Relaxed structures from a DFT study of Ti(N(CH3)2)2(NH) adsorbed on N/Ti-terminated TiN(100)

They can include metastable forms and reference structures, such as a clean host or a free molecule. Learned potentials proposed many of the starting structures, and made any amorphous part.

A slab (C4H13N51Ti49), relaxed in rev-vdW-DF2 with the first 48 atoms held:
117
Lattice="10.7848 0 0 -4.148 9.9552 0 0 0 25" pbc="T T F"
N 0.01 0 6
Ti 2.084 0.415 6
N 4.158 0.83 6
Ti 6.232 1.244 6
N 8.306 1.659 6
Ti -0.405 2.074 6
N 1.669 2.489 6
Ti 3.743 2.904 6
N 5.817 3.318 6
Ti 7.891 3.733 6
N -0.82 4.148 6
Ti 1.254 4.563 6
N 3.328 4.978 6
Ti 5.402 5.392 6
N 7.476 5.807 6
Ti -1.234 6.222 6
N 0.84 6.637 6
Ti 2.914 7.052 6
N 4.988 7.466 6
Ti 7.062 7.881 6
N -1.649 8.296 6
Ti 0.425 8.711 6
N 2.499 9.126 6
Ti 4.573 9.54 6
Ti 0.01 0 8.115
N 2.084 0.415 8.115
Ti 4.158 0.83 8.115
N 6.232 1.244 8.115
Ti 8.306 1.659 8.115
N -0.405 2.074 8.115
Ti 1.669 2.489 8.115
N 3.743 2.904 8.115
Ti 5.817 3.318 8.115
N 7.891 3.733 8.115
Ti -0.82 4.148 8.115
N 1.254 4.563 8.115
Ti 3.328 4.978 8.115
N 5.402 5.392 8.115
Ti 7.476 5.807 8.115
N -1.234 6.222 8.115
Ti 0.84 6.637 8.115
N 2.914 7.052 8.115
Ti 4.988 7.466 8.115
N 7.062 7.881 8.115
Ti -1.649 8.296 8.115
N 0.425 8.711 8.115
Ti 2.499 9.126 8.115
N 4.573 9.54 8.115
Ti 6.202 1.231 10.234
N 8.305 1.656 10.243
Ti -0.377 2.054 10.226
N 1.669 2.493 10.248
Ti 3.731 2.869 10.226
N 5.815 3.315 10.24
Ti 7.899 3.729 10.21
N -0.819 4.142 10.237
Ti 1.256 4.526 10.227
N 3.33 4.975 10.239
Ti 5.406 5.394 10.212
N 7.476 5.808 10.233
Ti -1.237 6.223 10.209
N 0.842 6.636 10.235
Ti 2.914 7.064 10.207
N 4.986 7.467 10.238
Ti 7.055 7.902 10.222
N -1.651 8.306 10.241
Ti 0.415 8.746 10.219
N 2.502 9.129 10.24
Ti 4.596 9.544 10.234
N 0.014 0.001 10.259
Ti 2.08 0.444 10.347
N 4.152 0.829 10.258
Ti 8.29 1.667 12.228
Ti 5.824 3.332 12.227
Ti -0.841 4.16 12.223
Ti 3.345 4.994 12.223
Ti 7.465 5.795 12.22
Ti 0.855 6.629 12.216
Ti 4.983 7.449 12.229
Ti -1.634 8.214 12.223
Ti 2.514 9.112 12.229
N -0.44 2.083 12.332
N 3.771 2.928 12.334
Ti 4.223 0.822 12.376
N 6.248 1.244 12.395
Ti 1.649 2.587 12.381
N 7.89 3.732 12.383
N 1.248 4.603 12.372
N 5.404 5.39 12.387
N -1.237 6.22 12.387
N 2.915 7.049 12.381
N 7.065 7.861 12.359
N 0.428 8.692 12.355
N 4.558 9.53 12.396
Ti 6.586 9.92 12.373
N 2.08 0.423 12.457
Ti 2.015 0.753 14.398
N 1.668 2.501 14.477
N 4.053 0.68 14.727
N -3.981 9.856 14.732
H 9.833 1.678 14.93
H 4.395 2.751 14.926
H -3.078 7.941 14.945
H -0.181 8.519 14.939
H 1.503 3.364 14.999
H 5.941 7.926 15.091
H 1.45 9.195 15.094
H 8.89 0.17 15.193
H 5.847 1.725 15.197
C 6.85 8.522 15.329
C 0.379 9.388 15.326
C 9.868 0.667 15.358
C 4.752 1.806 15.356
H 6.922 8.575 16.433
H 0.286 9.409 16.43
H 10.013 0.758 16.453
H 4.577 1.834 16.45

A slab (C4H13N51Ti49), relaxed in rev-vdW-DF2 with the first 48 atoms held:
117
Lattice="10.7848 0 0 -4.148 9.9552 0 0 0 25" pbc="T T F"
N 0.01 0 6
Ti 2.084 0.415 6
N 4.158 0.83 6
Ti 6.232 1.244 6
N 8.306 1.659 6
Ti -0.405 2.074 6
N 1.669 2.489 6
Ti 3.743 2.904 6
N 5.817 3.318 6
Ti 7.891 3.733 6
N -0.82 4.148 6
Ti 1.254 4.563 6
N 3.328 4.978 6
Ti 5.402 5.392 6
N 7.476 5.807 6
Ti -1.234 6.222 6
N 0.84 6.637 6
Ti 2.914 7.052 6
N 4.988 7.466 6
Ti 7.062 7.881 6
N -1.649 8.296 6
Ti 0.425 8.711 6
N 2.499 9.126 6
Ti 4.573 9.54 6
Ti 0.01 0 8.115
N 2.084 0.415 8.115
Ti 4.158 0.83 8.115
N 6.232 1.244 8.115
Ti 8.306 1.659 8.115
N -0.405 2.074 8.115
Ti 1.669 2.489 8.115
N 3.743 2.904 8.115
Ti 5.817 3.318 8.115
N 7.891 3.733 8.115
Ti -0.82 4.148 8.115
N 1.254 4.563 8.115
Ti 3.328 4.978 8.115
N 5.402 5.392 8.115
Ti 7.476 5.807 8.115
N -1.234 6.222 8.115
Ti 0.84 6.637 8.115
N 2.914 7.052 8.115
Ti 4.988 7.466 8.115
N 7.062 7.881 8.115
Ti -1.649 8.296 8.115
N 0.425 8.711 8.115
Ti 2.499 9.126 8.115
N 4.573 9.54 8.115
N 0.008 0.01 10.241
Ti 2.074 0.45 10.219
N 4.162 0.832 10.24
Ti 6.255 1.248 10.234
Ti 3.713 2.89 10.234
N 5.816 3.316 10.243
Ti 7.919 3.713 10.226
N -0.82 4.152 10.249
Ti 1.242 4.528 10.226
N 3.326 4.974 10.24
Ti 5.41 5.388 10.21
N 7.477 5.801 10.237
Ti -1.232 6.186 10.227
N 0.841 6.635 10.239
Ti 2.917 7.053 10.212
N 4.988 7.467 10.233
Ti 7.059 7.882 10.209
N -1.647 8.295 10.235
Ti 0.425 8.723 10.207
N 2.497 9.126 10.238
Ti 4.566 9.561 10.222
N 8.31 1.661 10.259
Ti -0.408 2.103 10.347
N 1.663 2.488 10.258
Ti 4.173 0.816 12.229
Ti 5.801 3.326 12.228
Ti 3.336 4.991 12.227
Ti 7.455 5.819 12.223
Ti 0.857 6.654 12.223
Ti 4.977 7.454 12.22
Ti -1.634 8.288 12.216
Ti 2.494 9.109 12.229
Ti 6.662 9.873 12.223
N 7.856 3.742 12.332
N 1.282 4.587 12.334
N 2.087 0.396 12.355
N 6.218 1.234 12.396
Ti 8.245 1.623 12.373
Ti 1.735 2.481 12.376
N 3.759 2.904 12.395
Ti -0.839 4.246 12.381
N 5.401 5.391 12.382
N -1.241 6.263 12.373
N 2.915 7.049 12.387
N 7.059 7.879 12.387
N 0.426 8.708 12.381
N 4.576 9.52 12.359
N -0.408 2.083 12.457
Ti -0.474 2.414 14.398
N -0.821 4.161 14.478
N 8.464 1.559 14.732
N 1.563 2.336 14.726
H 1.458 0.221 14.939
H 7.34 3.332 14.931
H 1.917 4.405 14.929
H 5.23 9.604 14.945
H -0.985 5.026 14.997
H 3.095 0.88 15.092
H 3.464 9.58 15.09
H 6.402 1.82 15.195
H 3.363 3.369 15.2
C 8.517 0.225 15.329
C 2.027 1.085 15.325
C 7.379 2.321 15.359
C 2.268 3.457 15.358
H 8.589 0.278 16.434
H 1.934 1.107 16.43
H 7.524 2.413 16.454
H 2.092 3.486 16.452

A slab (C4H13N51Ti49), relaxed in rev-vdW-DF2 with the first 48 atoms held:
117
Lattice="10.7848 0 0 -4.148 9.9552 0 0 0 25" pbc="T T F"
N 0.01 0 6
Ti 2.084 0.415 6
N 4.158 0.83 6
Ti 6.232 1.244 6
N 8.306 1.659 6
Ti -0.405 2.074 6
N 1.669 2.489 6
Ti 3.743 2.904 6
N 5.817 3.318 6
Ti 7.891 3.733 6
N -0.82 4.148 6
Ti 1.254 4.563 6
N 3.328 4.978 6
Ti 5.402 5.392 6
N 7.476 5.807 6
Ti -1.234 6.222 6
N 0.84 6.637 6
Ti 2.914 7.052 6
N 4.988 7.466 6
Ti 7.062 7.881 6
N -1.649 8.296 6
Ti 0.425 8.711 6
N 2.499 9.126 6
Ti 4.573 9.54 6
Ti 0.01 0 8.115
N 2.084 0.415 8.115
Ti 4.158 0.83 8.115
N 6.232 1.244 8.115
Ti 8.306 1.659 8.115
N -0.405 2.074 8.115
Ti 1.669 2.489 8.115
N 3.743 2.904 8.115
Ti 5.817 3.318 8.115
N 7.891 3.733 8.115
Ti -0.82 4.148 8.115
N 1.254 4.563 8.115
Ti 3.328 4.978 8.115
N 5.402 5.392 8.115
Ti 7.476 5.807 8.115
N -1.234 6.222 8.115
Ti 0.84 6.637 8.115
N 2.914 7.052 8.115
Ti 4.988 7.466 8.115
N 7.062 7.881 8.115
Ti -1.649 8.296 8.115
N 0.425 8.711 8.115
Ti 2.499 9.126 8.115
N 4.573 9.54 8.115
N 0.012 0.005 10.24
Ti 2.083 0.443 10.232
N 4.158 0.824 10.241
Ti 6.224 1.241 10.209
N 8.309 1.659 10.236
Ti -0.381 2.101 10.243
Ti 3.708 2.903 10.221
N 5.816 3.317 10.233
Ti 7.917 3.742 10.226
N -0.824 4.147 10.232
N 3.318 4.977 10.241
Ti 5.399 5.393 10.213
N 7.481 5.809 10.234
Ti -1.202 6.201 10.232
Ti 2.89 7.048 10.213
N 4.988 7.468 10.236
Ti 7.071 7.878 10.21
N -1.646 8.296 10.243
Ti 0.43 8.68 10.227
N 2.498 9.126 10.239
Ti 4.575 9.541 10.212
N 1.668 2.494 10.259
Ti 1.227 4.56 10.332
N 0.842 6.631 10.275
Ti 4.178 0.814 12.226
Ti 8.289 1.635 12.224
Ti 5.823 3.308 12.215
Ti 3.406 5.008 12.229
Ti 7.444 5.824 12.223
Ti 4.997 7.486 12.221
Ti -1.658 8.301 12.23
Ti 2.511 9.131 12.228
Ti -4.144 9.945 12.227
Ti -0.929 4.138 12.33
N -1.256 6.238 12.335
N 2.942 7.064 12.342
N 2.091 0.399 12.391
N 6.233 1.242 12.384
N -0.419 2.053 12.372
Ti 1.718 2.428 12.368
N 3.76 2.906 12.353
N 7.845 3.725 12.355
N 1.23 4.543 12.419
N 5.399 5.397 12.389
N 7.063 7.885 12.385
N 0.428 8.722 12.402
N 4.575 9.541 12.386
Ti 0.845 6.699 12.456
Ti 0.932 4.523 14.361
N -1.064 4.198 14.612
N 1.085 6.343 14.562
N 1.847 2.715 14.729
H 9.8 2.084 14.763
H 7.821 5.13 14.847
H -1.541 6.248 14.826
H 8.164 2.789 14.93
H 3.985 2.889 14.912
H 0.674 0.985 15.036
H 3.121 4.425 14.96
H 1.521 7.111 15.079
C 9.241 2.932 15.172
C -1.901 5.27 15.159
H 2.409 0.749 15.312
C 3.045 3.347 15.276
C 1.576 1.469 15.435
H 9.324 2.917 16.278
H -1.898 5.25 16.267
H 3.046 3.343 16.384
H 1.429 1.634 16.521

A slab (C4H13N51Ti49), relaxed in rev-vdW-DF2 with the first 48 atoms held:
117
Lattice="10.7848 0 0 -4.148 9.9552 0 0 0 25" pbc="T T F"
N 0.01 0 6
Ti 2.084 0.415 6
N 4.158 0.83 6
Ti 6.232 1.244 6
N 8.306 1.659 6
Ti -0.405 2.074 6
N 1.669 2.489 6
Ti 3.743 2.904 6
N 5.817 3.318 6
Ti 7.891 3.733 6
N -0.82 4.148 6
Ti 1.254 4.563 6
N 3.328 4.978 6
Ti 5.402 5.392 6
N 7.476 5.807 6
Ti -1.234 6.222 6
N 0.84 6.637 6
Ti 2.914 7.052 6
N 4.988 7.466 6
Ti 7.062 7.881 6
N -1.649 8.296 6
Ti 0.425 8.711 6
N 2.499 9.126 6
Ti 4.573 9.54 6
Ti 0.01 0 8.115
N 2.084 0.415 8.115
Ti 4.158 0.83 8.115
N 6.232 1.244 8.115
Ti 8.306 1.659 8.115
N -0.405 2.074 8.115
Ti 1.669 2.489 8.115
N 3.743 2.904 8.115
Ti 5.817 3.318 8.115
N 7.891 3.733 8.115
Ti -0.82 4.148 8.115
N 1.254 4.563 8.115
Ti 3.328 4.978 8.115
N 5.402 5.392 8.115
Ti 7.476 5.807 8.115
N -1.234 6.222 8.115
Ti 0.84 6.637 8.115
N 2.914 7.052 8.115
Ti 4.988 7.466 8.115
N 7.062 7.881 8.115
Ti -1.649 8.296 8.115
N 0.425 8.711 8.115
Ti 2.499 9.126 8.115
N 4.573 9.54 8.115
N 0.008 0.01 10.241
Ti 2.074 0.45 10.219
N 4.162 0.832 10.24
Ti 6.255 1.248 10.233
Ti 3.713 2.89 10.234
N 5.816 3.316 10.243
Ti 7.919 3.713 10.226
N -0.82 4.152 10.249
Ti 1.242 4.528 10.226
N 3.326 4.974 10.24
Ti 5.41 5.388 10.21
N 7.477 5.801 10.237
Ti -1.232 6.186 10.227
N 0.841 6.635 10.239
Ti 2.917 7.053 10.212
N 4.987 7.467 10.233
Ti 7.059 7.882 10.209
N -1.647 8.295 10.235
Ti 0.426 8.723 10.207
N 2.497 9.126 10.238
Ti 4.566 9.562 10.222
N 8.309 1.661 10.259
Ti -0.409 2.103 10.348
N 1.663 2.488 10.258
Ti 4.173 0.816 12.229
Ti 5.801 3.326 12.228
Ti 3.335 4.991 12.227
Ti 7.455 5.819 12.223
Ti 0.857 6.654 12.223
Ti 4.976 7.454 12.221
Ti -1.634 8.288 12.216
Ti 2.494 9.109 12.229
Ti 6.661 9.873 12.223
N 7.856 3.742 12.332
N 1.283 4.587 12.335
N 2.087 0.396 12.355
N 6.217 1.234 12.396
Ti 8.244 1.624 12.373
Ti 1.734 2.48 12.376
N 3.759 2.903 12.395
Ti -0.84 4.246 12.381
N 5.401 5.391 12.383
N -1.241 6.263 12.372
N 2.915 7.049 12.387
N 7.059 7.879 12.387
N 0.426 8.708 12.381
N 4.576 9.521 12.359
N -0.409 2.083 12.457
Ti -0.477 2.413 14.398
N -0.818 4.162 14.477
N 8.455 1.566 14.731
N 1.558 2.328 14.728
H 1.413 0.215 14.941
H 7.355 3.354 14.925
H 1.937 4.392 14.934
H 5.183 9.593 14.945
H -0.963 5.027 15
H 3.062 0.843 15.092
H 3.417 9.605 15.09
H 6.395 1.855 15.185
H 3.369 3.339 15.209
C 8.483 0.231 15.328
C 1.999 1.069 15.327
C 7.378 2.343 15.353
C 2.275 3.438 15.363
H 8.555 0.284 16.433
H 1.907 1.092 16.431
H 7.52 2.433 16.448
H 2.095 3.468 16.457

A slab (C4H13N51Ti49), relaxed in rev-vdW-DF2 with the first 48 atoms held:
117
Lattice="10.7848 0 0 -4.148 9.9552 0 0 0 25" pbc="T T F"
N 0.01 0 6
Ti 2.084 0.415 6
N 4.158 0.83 6
Ti 6.232 1.244 6
N 8.306 1.659 6
Ti -0.405 2.074 6
N 1.669 2.489 6
Ti 3.743 2.904 6
N 5.817 3.318 6
Ti 7.891 3.733 6
N -0.82 4.148 6
Ti 1.254 4.563 6
N 3.328 4.978 6
Ti 5.402 5.392 6
N 7.476 5.807 6
Ti -1.234 6.222 6
N 0.84 6.637 6
Ti 2.914 7.052 6
N 4.988 7.466 6
Ti 7.062 7.881 6
N -1.649 8.296 6
Ti 0.425 8.711 6
N 2.499 9.126 6
Ti 4.573 9.54 6
Ti 0.01 0 8.115
N 2.084 0.415 8.115
Ti 4.158 0.83 8.115
N 6.232 1.244 8.115
Ti 8.306 1.659 8.115
N -0.405 2.074 8.115
Ti 1.669 2.489 8.115
N 3.743 2.904 8.115
Ti 5.817 3.318 8.115
N 7.891 3.733 8.115
Ti -0.82 4.148 8.115
N 1.254 4.563 8.115
Ti 3.328 4.978 8.115
N 5.402 5.392 8.115
Ti 7.476 5.807 8.115
N -1.234 6.222 8.115
Ti 0.84 6.637 8.115
N 2.914 7.052 8.115
Ti 4.988 7.466 8.115
N 7.062 7.881 8.115
Ti -1.649 8.296 8.115
N 0.425 8.711 8.115
Ti 2.499 9.126 8.115
N 4.573 9.54 8.115
N 0.008 0.001 10.235
Ti 2.087 0.414 10.209
N 4.158 0.829 10.233
Ti 6.228 1.243 10.212
N 8.304 1.661 10.239
Ti -0.407 2.11 10.227
N 1.669 2.495 10.237
Ti 3.736 2.908 10.21
N 5.82 3.322 10.24
Ti 7.904 3.768 10.226
N -0.819 4.144 10.248
Ti 1.227 4.583 10.226
N 3.33 4.98 10.243
Ti 5.433 5.405 10.234
Ti 2.891 7.047 10.233
N 4.984 7.464 10.24
Ti 7.072 7.846 10.219
N -1.647 8.286 10.241
Ti 0.431 8.69 10.222
N 2.5 9.125 10.238
Ti 4.572 9.529 10.207
N 7.482 5.808 10.258
Ti -1.23 6.193 10.348
N 0.836 6.635 10.259
Ti 10.779 0.008 12.216
Ti 4.169 0.842 12.221
Ti 8.289 1.642 12.223
Ti 1.69 2.477 12.223
Ti 5.811 3.305 12.227
Ti 3.345 4.97 12.228
Ti 4.973 7.48 12.229
Ti -1.664 8.378 12.224
Ti 2.504 9.142 12.229
N 7.863 3.709 12.334
N 1.29 4.553 12.332
N 2.087 0.417 12.387
N 6.23 1.247 12.387
N -0.398 2.033 12.372
N 3.745 2.905 12.383
Ti -0.801 4.05 12.38
N 5.387 5.393 12.395
Ti 7.412 5.816 12.377
Ti 0.901 6.671 12.373
N 2.929 7.062 12.395
N 7.059 7.9 12.355
N 0.422 8.731 12.36
N 4.572 9.543 12.381
N -1.23 6.213 12.457
Ti -1.16 5.88 14.398
N -0.823 4.132 14.478
N 7.589 5.966 14.728
N 0.693 6.726 14.73
H 7.214 3.902 14.934
H 1.794 4.938 14.92
H -3.055 8.079 14.943
H -0.189 8.65 14.948
H -0.643 3.268 14.994
H 6.081 7.449 15.093
H 1.577 8.645 15.094
H 5.779 4.952 15.206
H 2.755 6.436 15.178
C 1.772 5.948 15.349
C 7.145 7.224 15.327
C 0.661 8.059 15.33
C 6.873 4.854 15.362
H 1.633 5.857 16.445
H 7.237 7.201 16.432
H 0.588 8.003 16.435
H 7.051 4.825 16.456
